Relaxed surfaces of W3CaLi4O12 (P2/c)

Miller indices refer to the conventional cell with roughly a = 14.8 Å, b = 6.0 Å, c = 5.0 Å, beta = 100.2°. A slab's termination, or an adsorbate's site, needn't be the most stable one. Unless it was free, the lattice is the bulk crystal's, which may come from another functional.

A (20-1) slab (6 Ca, 24 Li, 72 O and 18 W atoms), relaxed in r2SCAN:
120
Lattice="5.8535 0 0 0 16.0472 0 0 0 30.0155" pbc="T T F"
O 3.107 11.047 7.276
O 1.155 13.486 7.724
O 0.419 10.719 7.894
W 1.765 11.821 8.122
Li 5.374 14.427 8.082
O 5.847 0.449 8.277
Li 2.348 14.846 8.522
O 3.04 7.447 8.739
O 3.684 13.463 8.686
Ca 4.414 9.672 8.826
O 4.115 3.026 8.882
O 3.325 0.354 9.21
W 4.76 1.371 9.324
Li 5.546 4.305 9.289
Li 2.383 3.719 9.383
O 1.011 5.736 9.642
O 0.705 2.757 9.762
O 0.567 8.556 9.906
O 2.238 11.64 9.88
W 1.837 7.296 10.018
O 4.998 11.473 10.257
W 4.026 12.974 10.415
O 5.199 14.249 10.715
O 3.186 8.866 10.834
O 2.364 14.256 10.991
O 5.196 1.053 11.108
Li 0.761 15.551 11.057
Li 3.518 15.826 11.267
Ca 1.113 10.393 11.379
O 2.083 1.086 11.53
W 1.079 2.549 11.575
O 2.265 3.858 11.602
O 2.259 6.767 11.8
O 5.355 3.86 12.029
Li 3.614 5.234 12.026
Li 0.625 5.537 11.991
O 4.911 6.831 12.167
O 3.452 12.504 12.226
W 3.884 8.272 12.478
O 5.123 9.528 12.644
O 0.734 12.369 12.642
W 1.901 13.697 12.791
O 0.877 15.151 13.003
O 2.372 9.582 13.149
Li 5.217 0.475 13.215
O 3.591 15.244 13.332
O 0.567 2.1 13.412
Li 2.213 0.669 13.501
O 3.694 2.086 13.718
Ca 4.639 11.489 13.825
W 4.834 3.424 13.861
O 3.776 4.864 13.945
O 0.613 4.834 14.343
Li 2.246 6.169 14.276
O 3.488 7.742 14.285
Li 5.122 6.423 14.422
O 2.49 13.393 14.553
O 0.764 7.733 14.676
W 1.804 9.151 14.909
O 0.645 10.491 15.048
O 5.209 13.444 14.967
W 4.05 14.783 15.106
O 5.09 0.154 15.34
O 3.364 10.541 15.462
Li 0.731 1.464 15.593
O 2.366 0.145 15.73
Li 3.607 1.718 15.739
O 5.24 3.053 15.673
O 2.078 3.023 16.07
W 1.02 4.463 16.154
Ca 1.215 12.445 16.19
O 2.16 5.801 16.298
Li 3.64 7.218 16.514
O 5.286 5.787 16.604
O 2.262 8.69 16.684
Li 0.636 7.412 16.8
O 3.482 14.352 16.866
O 4.977 8.784 17.012
W 3.953 10.238 17.224
O 5.119 11.565 17.374
O 0.731 14.407 17.372
W 1.97 15.662 17.537
O 0.942 1.056 17.849
O 2.402 11.43 17.79
Li 5.228 2.35 18.024
Li 2.24 2.653 17.989
O 0.499 4.027 17.987
O 3.595 1.12 18.215
O 3.589 4.029 18.413
W 4.775 5.338 18.44
O 3.77 6.801 18.485
Ca 4.74 13.542 18.637
Li 2.336 8.108 18.748
O 0.657 6.834 18.907
Li 5.093 8.383 18.959
O 3.49 9.678 19.025
O 2.668 15.069 19.182
O 0.655 9.685 19.3
W 1.827 10.96 19.6
O 0.856 12.462 19.758
W 4.017 0.591 19.997
O 3.616 12.294 20.136
O 5.287 15.378 20.11
O 5.148 5.13 20.253
O 4.842 2.152 20.373
Li 3.47 4.168 20.632
Li 0.307 3.582 20.727
W 1.093 6.516 20.691
O 2.528 7.533 20.806
O 1.739 4.861 21.134
Ca 1.44 14.263 21.189
O 2.813 0.44 21.277
O 2.17 10.471 21.33
Li 3.506 9.088 21.493
O 0.006 7.438 21.738
Li 0.48 9.507 21.934
W 4.089 12.113 21.894
O 5.435 13.215 22.121
O 4.698 10.448 22.292
O 2.746 12.887 22.739

A (20-1) slab (10 Ca, 40 Li, 120 O and 30 W atoms), relaxed in r2SCAN:
200
Lattice="5.8535 0 0 0 16.0472 0 0 0 39.2558" pbc="T T F"
O 3.096 11.038 7.234
O 1.148 13.469 7.723
O 0.412 10.691 7.866
W 1.755 11.797 8.094
Li 5.375 14.433 8.067
O 5.832 0.477 8.287
Li 2.348 14.82 8.552
O 3.694 13.447 8.656
O 3.075 7.471 8.766
Ca 4.404 9.666 8.817
O 4.095 3.046 8.905
O 3.311 0.361 9.215
W 4.739 1.388 9.336
Li 5.54 4.322 9.3
Li 2.356 3.778 9.396
O 1.069 5.715 9.603
O 0.691 2.778 9.783
O 2.255 11.599 9.843
O 0.574 8.53 9.911
W 1.853 7.281 10.026
O 5.02 11.464 10.229
W 4.034 12.955 10.383
O 5.188 14.244 10.694
O 3.186 8.877 10.865
O 2.344 14.237 10.938
Li 0.739 15.565 11.033
O 5.182 1.061 11.118
Li 3.5 15.813 11.249
Ca 1.133 10.381 11.374
O 2.072 1.094 11.532
W 1.076 2.561 11.589
O 2.264 3.867 11.628
O 2.26 6.765 11.813
Li 3.615 5.243 12.042
O 5.352 3.884 12.054
Li 0.64 5.545 12.129
O 4.919 6.839 12.181
O 3.433 12.476 12.179
W 3.898 8.279 12.496
O 0.707 12.356 12.605
O 5.142 9.529 12.657
W 1.879 13.681 12.733
O 0.866 15.135 12.967
Li 5.198 0.496 13.179
O 2.391 9.613 13.183
O 3.589 15.214 13.257
O 0.567 2.116 13.426
Li 2.216 0.661 13.501
O 3.709 2.111 13.723
Ca 4.607 11.487 13.816
W 4.832 3.458 13.88
O 3.764 4.888 13.97
Li 2.258 6.2 14.32
O 3.504 7.762 14.308
O 0.603 4.884 14.362
Li 5.126 6.451 14.503
O 2.485 13.359 14.488
O 0.797 7.756 14.731
W 1.833 9.18 14.938
O 5.184 13.431 14.957
W 4.019 14.775 15.038
O 0.656 10.501 15.062
O 5.055 0.145 15.268
O 2.308 0.135 15.538
Li 0.703 1.517 15.471
O 3.384 10.533 15.504
O 5.263 3.09 15.695
Li 3.6 1.693 15.779
O 2.129 3.076 16.018
W 1.055 4.474 16.174
Ca 1.234 12.465 16.158
O 2.16 5.848 16.323
Li 3.611 7.203 16.607
O 5.277 5.838 16.661
O 2.297 8.731 16.749
O 3.389 14.378 16.794
Li 0.682 7.404 16.862
O 5.02 8.739 17.079
W 3.978 10.16 17.268
O 0.683 14.419 17.278
W 1.863 15.747 17.347
O 5.148 11.494 17.356
O 0.834 1.128 17.549
O 3.563 1.122 17.848
Li 5.176 2.484 17.773
O 2.445 11.52 17.831
O 0.587 4.056 17.992
Li 2.246 2.672 18.072
O 3.718 4.04 18.32
W 4.807 5.422 18.478
Ca 4.601 13.452 18.475
O 3.719 6.81 18.629
Li 2.24 8.175 18.874
O 0.584 6.812 18.964
O 3.537 9.728 19.087
O 2.471 15.365 19.105
Li 5.149 8.367 19.177
O 0.805 9.72 19.4
W 1.85 11.134 19.596
O 5.172 15.405 19.588
W 4.003 0.696 19.66
O 0.681 12.473 19.667
O 5.048 2.111 19.856
Li 0.704 3.463 20.079
O 2.317 2.103 20.169
O 3.383 12.512 20.151
O 5.269 5.019 20.292
Li 3.614 3.656 20.382
O 2.135 5.02 20.626
W 1.047 6.408 20.778
Ca 1.252 14.426 20.781
O 2.136 7.791 20.936
Li 3.607 9.159 21.184
O 5.266 7.774 21.264
O 3.408 0.311 21.425
O 2.29 10.709 21.408
Li 0.678 9.347 21.483
O 5.02 10.702 21.707
O 0.705 0.336 21.9
W 3.991 12.131 21.908
W 1.875 1.671 21.988
O 5.171 13.459 21.978
O 0.833 3.092 22.176
Li 5.172 4.426 22.393
O 3.557 3.1 22.507
O 2.465 13.499 22.462
Li 2.242 4.628 22.649
O 0.577 5.992 22.595
O 3.694 5.983 22.933
W 4.799 7.357 23.081
Ca 4.62 15.413 23.097
O 3.725 8.754 23.237
Li 2.253 10.137 23.477
O 0.591 8.741 23.561
O 3.546 11.695 23.718
O 2.47 1.298 23.752
Li 5.151 10.313 23.785
O 0.799 11.685 23.988
O 5.198 1.33 24.194
W 1.834 13.103 24.218
W 4.02 2.65 24.318
O 0.669 14.447 24.298
O 5.056 4.075 24.525
Li 0.727 5.38 24.753
O 3.369 14.519 24.768
O 2.35 4.069 24.948
Li 3.596 5.63 24.936
O 5.25 6.947 24.894
O 2.09 6.943 25.286
Ca 1.246 0.343 25.44
W 1.021 8.372 25.376
O 2.145 9.72 25.532
O 5.287 9.714 25.829
Li 3.638 11.17 25.755
O 2.264 12.664 25.999
O 3.462 2.218 26.073
Li 0.655 11.335 26.077
O 4.988 12.743 26.289
W 3.974 14.197 26.523
O 0.711 2.302 26.599
O 5.147 15.521 26.65
W 1.956 3.551 26.76
O 0.935 4.991 27.075
Li 5.214 6.285 27.127
O 2.42 15.402 27.077
Li 2.239 6.587 27.214
O 0.501 7.947 27.202
O 3.593 5.066 27.443
O 3.59 7.964 27.628
W 4.778 9.269 27.667
O 3.781 10.737 27.724
Ca 4.72 1.45 27.882
Li 2.353 12.064 28.007
O 0.672 10.769 28.138
Li 5.115 12.313 28.223
O 3.509 13.641 28.318
O 2.668 2.954 28.391
O 0.665 13.634 28.561
W 1.82 14.922 28.873
O 0.833 0.366 29.027
W 4.001 4.549 29.23
O 5.28 3.3 29.344
O 3.598 0.231 29.413
O 5.163 9.052 29.473
O 4.784 6.115 29.653
Li 3.498 8.053 29.86
W 1.115 10.442 29.919
Li 0.314 7.509 29.956
O 2.542 11.47 30.041
Ca 1.449 2.165 30.439
O 1.759 8.784 30.351
O 2.778 4.36 30.489
O 2.16 14.431 30.599
Li 3.506 13.058 30.704
O 0.022 11.354 30.969
W 4.098 0.034 31.162
Li 0.478 13.445 31.189
O 5.442 1.14 31.39
O 4.705 14.408 31.533
O 2.758 0.792 32.022

A (100) slab (2 Ca, 8 Li, 24 O and 6 W atoms), relaxed in r2SCAN with the first 16 atoms held:
40
Lattice="5.0233 0 0 0 5.8535 0 0 0 29.7431" pbc="T T F"
Li 3.089 0.69 12.314
Li 0.212 2.247 12.277
Li 2.724 3.606 12.277
Li 0.578 5.163 12.314
O 1.313 0.824 13.487
O 3.824 5.03 13.487
O 3.563 2.295 13.613
O 1.051 3.558 13.613
W 2.063 1.853 14.715
W 4.574 4.001 14.715
O 0.614 2.477 15.772
O 3.126 3.376 15.772
O 2.643 0.67 15.907
O 0.131 5.184 15.907
Ca 4.405 1.277 17.273
Ca 1.894 4.577 17.273
Li 2.806 2.13 8.011
Li 0.295 3.723 8.011
O 0.886 2.102 8.519
O 3.398 3.752 8.519
O 2.904 0.575 8.923
O 0.392 5.279 8.923
W 1.303 0.996 9.873
W 3.814 4.857 9.873
O 4.771 0.603 10.969
O 2.26 5.25 10.969
O 1.925 2.115 11.107
O 4.437 3.739 11.107
O 1.16 0.709 18.648
O 3.672 5.145 18.648
O 3.156 2.442 18.785
O 0.645 3.411 18.785
W 1.644 1.926 19.865
W 4.156 3.927 19.865
O 0.019 2.307 20.804
O 2.531 3.547 20.804
O 2.087 0.866 21.254
O 4.599 4.988 21.254
Li 0.167 0.773 21.749
Li 2.678 5.081 21.749

A (40-1) slab (8 Ca, 32 Li, 96 O and 24 W atoms), relaxed in r2SCAN:
160
Lattice="5.8535 0 0 0 22.023 0 0 0 29.035" pbc="T T F"
O 0.919 15.899 7.157
Li 4.824 15.722 7.321
O 1.887 1.721 7.643
O 1.064 9.235 7.915
O 3.481 14.219 7.856
Li 3.754 0.928 8.137
O 3.414 16.832 8.112
W 1.944 15.057 8.322
O 5.549 21.596 8.402
O 5.254 2.224 8.624
O 3.219 7.038 8.649
Ca 1.428 11.381 8.588
O 0.861 13.65 8.666
W 0.997 0.767 8.823
O 3.306 9.898 8.916
Li 4.767 5.975 9.096
W 1.846 8.107 9.058
Li 0.659 19.842 9.146
O 2.378 21.652 9.14
O 0.594 6.86 9.289
Li 2.029 5.224 9.528
O 4.945 18.713 9.48
Li 3.631 20.261 9.538
O 3.74 4.264 9.763
W 3.873 17.35 9.802
O 2.265 18.802 9.84
O 5.386 11.411 9.954
O 2.152 15.78 9.979
Ca 4.709 13.678 10.117
W 4.82 2.958 10.247
O 4.995 16 10.224
O 0.588 4.143 10.267
O 2.674 11.927 10.402
W 4.091 10.31 10.493
O 0.753 1.296 10.593
O 3.779 1.588 10.797
O 2.071 8.667 10.798
O 4.936 8.824 10.955
Li 5.239 21.933 11.146
Li 2.364 0.177 11.173
O 0.829 20.512 11.258
Li 3.521 7.222 11.398
Li 0.555 7.488 11.446
O 2.041 5.922 11.556
O 3.598 20.657 11.591
O 0.754 13.453 11.663
O 3.288 17.59 11.659
W 1.826 19.106 11.683
O 5.199 6.053 11.981
Ca 1.208 15.714 11.995
W 0.978 4.601 12.108
O 3.486 13.716 12.125
O 0.579 17.915 12.11
O 5.252 3.223 12.195
W 1.948 12.231 12.169
O 3.593 10.7 12.314
O 0.893 10.857 12.534
Li 0.704 1.72 12.627
O 2.127 3.335 12.561
Li 3.632 2.033 12.753
Li 2.206 9.218 12.771
O 5.036 0.357 13.056
Li 5.126 9.458 13.051
O 2.305 0.475 13.3
O 3.672 7.815 13.279
O 5.203 15.342 13.448
O 2.468 19.458 13.43
W 3.985 21.002 13.422
O 0.545 7.967 13.497
Ca 4.509 17.557 13.599
W 4.763 6.502 13.763
O 2.518 15.606 13.849
O 0.562 5.034 13.932
W 4.028 14.089 13.91
O 5.158 19.763 13.914
O 2.331 12.606 13.986
O 3.699 5.175 14.254
O 5.066 12.716 14.312
Li 5.128 3.522 14.374
Li 3.626 11.07 14.479
Li 2.227 3.843 14.556
O 0.788 2.198 14.723
Li 0.725 11.391 14.661
O 2.155 9.739 14.781
O 3.522 2.308 15.049
W 1.825 0.825 15.125
O 5.291 9.879 15.103
O 0.696 17.174 15.121
O 3.335 21.331 15.186
W 1.09 8.412 15.272
Ca 1.345 19.379 15.436
O 5.309 6.946 15.538
W 1.869 15.935 15.613
O 3.386 17.478 15.605
O 0.65 21.595 15.587
O 3.548 14.439 15.735
O 2.182 7.098 15.756
Li 0.728 5.455 15.984
O 0.817 14.557 15.979
Li 3.648 5.696 16.264
Li 2.222 12.88 16.282
Li 5.149 13.193 16.408
O 4.961 4.057 16.501
O 3.726 11.579 16.474
O 2.261 4.214 16.721
O 0.602 11.69 16.84
O 2.367 1.197 16.91
W 3.905 2.682 16.866
W 4.876 10.312 16.927
O 5.274 19.021 16.925
Ca 4.646 21.223 17.04
O 0.655 8.86 17.054
O 5.099 1.46 17.372
O 2.255 16.28 17.444
W 4.028 17.831 17.352
O 2.566 19.346 17.376
O 3.813 8.992 17.479
Li 5.298 7.426 17.589
Li 2.332 7.691 17.637
O 5.024 16.425 17.777
Li 3.49 14.736 17.862
Li 0.615 15.003 17.889
O 0.918 6.09 18.08
O 3.782 6.246 18.237
O 2.075 13.326 18.238
O 5.1 13.617 18.442
W 1.763 4.603 18.542
O 3.179 2.987 18.633
O 5.266 10.77 18.768
W 1.033 11.956 18.788
O 0.859 20.936 18.811
Ca 1.145 1.236 18.918
O 0.467 3.503 19.081
O 3.702 21.157 19.056
O 3.588 18.135 19.195
W 1.98 19.587 19.233
O 2.113 10.649 19.272
Li 3.824 9.689 19.507
Li 2.222 16.676 19.497
O 0.909 18.224 19.555
O 5.259 8.053 19.746
Li 1.086 8.938 19.939
O 3.476 15.284 19.895
Li 5.194 17.094 19.889
W 4.007 6.806 19.977
O 2.547 5.016 20.119
W 4.856 14.147 20.212
O 4.993 1.263 20.369
Ca 4.425 3.533 20.447
O 2.634 7.876 20.386
O 0.599 12.689 20.411
O 0.304 15.34 20.633
W 3.909 21.879 20.713
Li 2.1 13.986 20.898
O 2.44 20.104 20.923
O 4.79 5.678 21.12
O 2.372 0.694 21.179
O 3.967 13.193 21.392
Li 1.029 21.215 21.714
O 4.934 21.037 21.878

A (30-1) slab (6 Ca, 24 Li, 72 O and 18 W atoms), relaxed in r2SCAN:
120
Lattice="5.8535 0 0 0 18.6019 0 0 0 26.1178" pbc="T T F"
O 4.769 10.584 6.94
O 2.633 8.234 7.242
O 1.882 5.162 7.42
Li 1.048 6.998 7.366
O 2.809 15.699 7.369
O 0.153 2.505 7.453
Li 0.552 0.507 7.697
Li 3.632 6.096 7.703
O 5.293 7.973 7.802
W 4.023 9.212 7.82
O 4.823 17.925 7.789
Ca 4.443 12.641 7.914
O 2.547 11.095 8.021
W 1.206 3.696 8.252
O 5.275 15.034 8.349
W 4.082 16.382 8.345
Li 3.6 0.978 8.356
O 2.638 2.673 8.439
O 5.256 5.059 8.356
O 2.183 18.308 8.599
O 0.462 12.473 9.255
O 3.785 9.437 9.621
W 1.724 11.261 9.604
O 0.877 9.716 9.798
O 3.172 12.884 9.799
O 3.683 6.608 9.859
Li 2.268 7.999 9.909
Ca 1.25 14.685 9.863
O 3.381 16.462 10.034
O 0.782 3.804 10.079
W 4.894 5.354 10.123
Li 5.344 8.289 10.06
O 0.61 6.699 10.295
Li 5.213 2.376 10.407
W 1.792 18.2 10.372
O 0.757 1.001 10.455
Li 2.438 2.634 10.49
O 3.897 3.923 10.519
O 0.629 16.833 10.473
O 3.598 0.995 10.612
O 5.131 14.068 11.313
O 2.27 11.29 11.446
Li 3.594 9.684 11.618
W 3.922 12.791 11.595
O 4.959 11.36 11.682
O 2.102 8.219 11.86
O 2.446 14.361 11.856
Li 0.738 9.839 11.956
Ca 4.502 16.19 12.038
O 5.38 5.39 12.075
O 5.256 8.326 12.138
O 2.548 18.038 12.147
W 1.093 6.775 12.183
Li 0.747 3.796 12.261
O 5.053 2.393 12.42
O 2.237 5.453 12.407
W 4.038 0.942 12.478
Li 3.711 4.066 12.485
O 2.322 2.47 12.677
O 5.253 18.271 12.689
O 3.531 12.817 13.44
O 0.601 15.619 13.429
Li 2.142 11.222 13.633
W 1.816 14.346 13.64
O 3.617 9.835 13.711
O 0.801 12.894 13.698
W 4.76 8.513 13.935
Li 5.107 11.492 13.857
O 0.597 6.961 13.98
O 0.473 9.897 14.043
O 3.306 15.852 13.97
Ca 1.351 17.7 14.08
Li 5.116 5.448 14.162
O 3.407 0.927 14.262
O 3.752 7.068 14.258
O 0.895 3.928 14.435
W 1.932 2.497 14.522
Li 2.259 5.603 14.5
O 3.583 3.998 14.672
O 0.723 1.219 14.804
O 2.256 14.292 15.506
O 1.957 11.365 15.599
Li 3.415 12.654 15.628
O 5.225 17.056 15.645
Li 0.64 12.911 15.711
O 5.096 14.287 15.663
W 4.061 15.689 15.746
O 5.244 8.589 15.823
W 0.96 9.934 15.995
O 5.071 11.484 16.039
Li 0.509 6.999 16.058
O 2.473 17.427 16.084
Li 3.585 7.288 16.209
Ca 4.603 0.603 16.255
O 2.682 2.403 16.318
O 4.976 5.571 16.32
O 2.17 8.679 16.259
W 4.129 4.026 16.514
O 2.068 5.851 16.497
O 5.392 2.814 16.863
O 3.67 15.581 17.519
O 3.216 12.615 17.679
O 0.579 0.254 17.769
O 0.598 10.228 17.762
Li 2.254 14.309 17.761
W 1.772 17.508 17.773
W 4.648 11.592 17.865
O 3.306 4.192 18.097
Ca 1.41 2.647 18.203
W 1.831 6.076 18.298
O 0.561 7.315 18.316
O 1.03 15.964 18.329
Li 2.222 9.191 18.414
Li 5.302 14.781 18.421
O 3.972 10.126 18.698
O 5.7 12.783 18.664
O 3.045 18.19 18.749
Li 4.806 8.289 18.751
O 3.22 7.054 18.876
O 1.084 4.704 19.178

A (40-1) slab (8 Ca, 32 Li, 96 O and 24 W atoms), relaxed in r2SCAN with the first 57 atoms held:
160
Lattice="5.8535 0 0 0 22.023 0 0 0 28.7041" pbc="T T F"
Ca 1.277 4.834 11.993
W 1.052 15.845 11.993
O 5.272 14.376 12.127
O 3.376 2.878 12.249
O 0.67 7.057 12.16
W 1.853 1.381 12.321
O 2.139 14.522 12.431
O 3.558 21.914 12.461
Li 0.69 12.863 12.56
O 0.824 0.001 12.73
Li 3.606 13.158 12.778
O 5.03 11.531 12.939
Li 2.247 20.397 12.891
Li 5.163 20.692 13.109
O 2.295 11.641 13.207
O 3.715 19.033 13.237
W 4.001 10.151 13.347
O 2.477 8.654 13.419
O 5.184 4.475 13.509
O 0.582 19.179 13.542
Ca 4.577 6.698 13.676
W 4.802 17.71 13.676
O 5.184 8.921 13.843
O 0.582 16.24 13.81
O 2.477 4.742 13.933
W 4.001 3.245 14.005
O 2.295 1.756 14.145
O 3.715 16.386 14.115
Li 5.163 14.727 14.243
O 5.03 1.865 14.413
Li 2.247 15.022 14.461
Li 3.606 0.238 14.574
O 0.824 13.395 14.622
Li 0.69 0.533 14.792
O 3.558 13.505 14.89
O 2.139 20.897 14.92
W 1.853 12.015 15.03
O 3.376 10.518 15.102
O 0.67 6.339 15.192
O 5.272 21.043 15.225
Ca 1.277 8.562 15.359
W 1.052 19.574 15.359
O 0.67 10.786 15.526
O 5.272 18.104 15.493
O 3.376 6.606 15.616
W 1.853 5.109 15.688
O 3.558 3.62 15.828
O 2.139 18.251 15.798
Li 0.69 16.591 15.926
O 0.824 3.73 16.096
Li 3.606 16.886 16.144
Li 2.247 2.102 16.257
O 5.03 15.259 16.305
Li 5.163 2.398 16.475
O 3.715 0.738 16.604
O 2.295 15.369 16.574
O 5.184 8.203 16.875
O 0.941 5.066 7.192
Li 4.859 4.768 7.342
O 3.426 3.292 7.821
O 1.945 13.09 7.842
O 1.149 20.474 7.906
O 3.482 5.915 8.107
W 1.954 4.189 8.343
O 5.48 10.903 8.302
Li 3.847 12.151 8.269
Li 1.014 14.628 8.348
O 5.336 13.552 8.631
Ca 1.368 0.601 8.695
O 0.81 2.845 8.732
W 1.032 11.888 8.829
O 2.356 10.69 8.929
O 3.348 18.306 8.863
O 3.313 21.166 8.992
W 1.953 19.424 9.107
Li 0.77 8.816 9.164
O 0.723 18.148 9.321
O 4.991 7.853 9.413
Li 3.626 9.332 9.496
Li 2.223 16.761 9.626
Li 4.944 17.267 9.656
W 3.933 6.486 9.783
O 2.327 7.856 9.801
O 3.682 15.478 9.807
O 2.285 4.865 10.01
O 5.321 0.657 10.094
O 0.613 15.392 10.135
Ca 4.637 2.895 10.301
O 5.081 5.173 10.261
W 4.746 14.167 10.291
O 2.568 1.067 10.541
O 0.764 12.339 10.569
O 3.719 12.746 10.617
W 4.035 21.567 10.626
O 2.082 19.989 10.862
O 4.931 20.087 11.016
O 0.9 9.587 11.126
Li 5.304 10.894 11.118
Li 2.316 11.238 11.268
Li 3.542 18.577 11.398
O 3.615 9.771 11.491
O 2.148 17.156 11.533
Li 0.592 18.847 11.55
O 3.372 6.765 11.66
W 1.912 8.214 11.687
O 0.667 2.597 11.782
O 5.263 17.29 11.827
W 3.949 13.913 16.733
O 2.406 12.411 16.773
O 0.585 0.832 16.913
Ca 4.644 10.408 17.106
O 0.624 19.974 17.131
W 4.845 21.485 17.062
O 5.115 12.675 17.216
O 2.507 8.494 17.295
W 3.959 7.039 17.4
O 2.238 5.478 17.494
O 3.784 20.141 17.555
Li 5.305 18.533 17.718
Li 2.327 18.781 17.719
O 4.98 5.638 17.843
Li 3.471 3.945 17.975
Li 0.572 4.265 18.006
O 0.907 17.198 17.967
O 3.762 17.342 18.195
O 2.103 2.472 18.279
W 1.757 15.712 18.447
O 5.092 2.81 18.499
O 0.763 10.113 18.497
O 3.268 14.236 18.482
W 1.06 1.122 18.847
Ca 1.149 12.358 18.935
O 0.466 14.609 18.934
O 5.274 21.904 18.868
O 3.617 10.265 19.029
O 3.555 7.4 19.216
W 1.921 8.921 19.184
O 2.123 21.828 19.333
O 0.934 7.492 19.587
Li 3.784 20.742 19.595
Li 2.219 5.968 19.67
O 5.26 19.039 19.765
Li 5.228 6.411 19.914
O 3.46 4.481 19.96
W 3.967 17.811 19.966
Li 1.049 19.997 20.003
O 2.447 16.14 20.054
O 5.144 12.24 20.238
W 4.858 3.359 20.263
O 2.63 18.954 20.351
O 0.617 1.875 20.451
Ca 4.257 14.392 20.509
O 0.326 4.542 20.645
W 3.753 11.152 20.73
O 2.174 9.663 20.811
O 2.584 12.527 20.862
Li 2.103 3.192 20.981
O 4.703 16.628 21.073
O 4.003 2.399 21.459
O 4.313 10.503 22.213
